Relaxed structures from a DFT study of gaseous HfEt(NMe2); name: (dimethylamido)(ethyl)hafnium

They can include metastable forms and fragments. An ion may have rearranged or come apart. Learned potentials proposed many of the starting structures.

The neutral form of HfEt(NMe2) (4 C, 11 H, 1 Hf and 1 N atoms, singlet), relaxed in ωB97X-D3(BJ):
17
pbc="F F F"
Hf -0.773 1.268 0.229
C 2.509 1.11 0.713
C 1.233 1.958 0.743
H 3.41 1.673 1.014
H 2.429 0.244 1.391
H 2.7 0.711 -0.298
H 1.339 2.85 0.078
H 1.067 2.382 1.763
C -2.662 -0.886 -0.678
N -1.27 -0.583 -0.366
C -0.393 -1.728 -0.541
H -2.782 -1.208 -1.728
H -3.062 -1.682 -0.023
H -3.298 0.008 -0.534
H -0.409 -2.095 -1.585
H -0.685 -2.567 0.119
H 0.647 -1.455 -0.297

The cation of HfEt(NMe2) (4 C, 11 H, 1 Hf and 1 N atoms, charge +1, doublet), relaxed in ωB97X-D3(BJ):
17
pbc="F F F"
Hf -0.992 0.346 -0.305
C -2.171 0.178 1.947
C -0.705 0.614 1.793
H -2.877 1.025 1.936
H -2.52 -0.53 1.129
H -2.375 -0.428 2.841
H 0.003 -0.094 2.252
H -0.512 1.623 2.186
C 0.756 0.409 -2.329
N 0.71 -0.243 -1.019
C 1.883 -1.025 -0.664
H -0.165 1.027 -2.496
H 0.794 -0.32 -3.155
H 1.599 1.114 -2.412
H 1.749 -1.461 0.336
H 2.784 -0.39 -0.653
H 2.039 -1.844 -1.386

The anion of HfEt(NMe2) (4 C, 11 H, 1 Hf and 1 N atoms, charge -1, doublet), relaxed in ωB97X-D3(BJ):
17
pbc="F F F"
Hf -0.726 1.237 0.209
C 2.616 1.219 0.686
C 1.299 1.992 0.788
H 3.506 1.782 1.032
H 2.579 0.289 1.282
H 2.82 0.913 -0.356
H 1.346 2.946 0.209
H 1.102 2.303 1.843
C -2.697 -0.887 -0.732
N -1.318 -0.657 -0.375
C -0.494 -1.829 -0.498
H -2.816 -1.214 -1.789
H -3.176 -1.659 -0.092
H -3.281 0.045 -0.615
H -0.476 -2.231 -1.536
H -0.832 -2.657 0.164
H 0.548 -1.592 -0.22
